Relaxed crystal structures

Tc3N (P-6m2), relaxed in r2SCAN:
{"group": "P-6m2", "cell": {"a": 2.797, "c": 7.033}, "sites": [["Tc", "1a", 0, 0, 0], ["Tc", "2h", "1/3", "2/3", 0.3034], ["N", "1b", 0, 0, 0.5]]}

NiMoN2 (R3m), relaxed in r2SCAN:
{"group": "R3m", "cell": {"a": 2.876, "c": 15.79}, "sites": [["Mo", "3a", 0, 0, 0], ["N", "3a", 0, 0, 0.251], ["N", "3a", 0, 0, 0.4155], ["Ni", "3a", 0, 0, 0.8325]]}

Ta2AuN (P-6m2), relaxed in r2SCAN:
{"group": "P-6m2", "cell": {"a": 2.947, "c": 7.55}, "sites": [["Au", "1a", 0, 0, 0], ["Ta", "2h", "1/3", "2/3", 0.3102], ["N", "1b", 0, 0, 0.5]]}

KPt2N (P4/mmm), relaxed in r2SCAN:
{"group": "P4/mmm", "cell": {"a": 3.97, "c": 5.464}, "sites": [["N", "1a", 0, 0, 0], ["Pt", "2f", 0, 0.5, 0], ["K", "1d", 0.5, 0.5, 0.5]]}

KPt2N (P4/mmm), relaxed in r2SCAN:
{"group": "P4/mmm", "cell": {"a": 3.968, "c": 5.645}, "sites": [["N", "1a", 0, 0, 0], ["Pt", "2f", 0, 0.5, 0], ["K", "1b", 0, 0, 0.5]]}

Re3N (R3m), relaxed in r2SCAN:
{"group": "R3m", "cell": {"a": 2.775, "c": 22.032}, "sites": [["Re", "3a", 0, 0, 0.0652], ["Re", "3a", 0, 0, 0.9336], ["Re", "3a", 0, 0, 0.498], ["N", "3a", 0, 0, 0.3362]]}

CuTaN2 (R-3m), relaxed in PBE:
{"group": "R-3m", "cell": {"a": 3.154, "c": 17.527}, "sites": [["Cu", "3a", 0, 0, 0], ["Ta", "3b", 0, 0, 0.5], ["N", "6c", 0, 0, 0.106]]}

PtWN2 (P-6m2), relaxed in r2SCAN:
{"group": "P-6m2", "cell": {"a": 2.893, "c": 6.427}, "sites": [["Pt", "1a", 0, 0, 0], ["W", "1d", "1/3", "2/3", 0.5], ["N", "2g", 0, 0, 0.3129]]}

WRe4N (P3m1), relaxed in r2SCAN:
{"group": "P3m1", "cell": {"a": 2.806, "c": 11.673}, "sites": [["N", "1a", 0, 0, 0], ["Re", "1b", "1/3", "2/3", 0.123], ["Re", "1a", 0, 0, 0.3028], ["Re", "1b", "1/3", "2/3", 0.4998], ["Re", "1a", 0, 0, 0.6827], ["W", "1b", "1/3", "2/3", 0.8784]]}
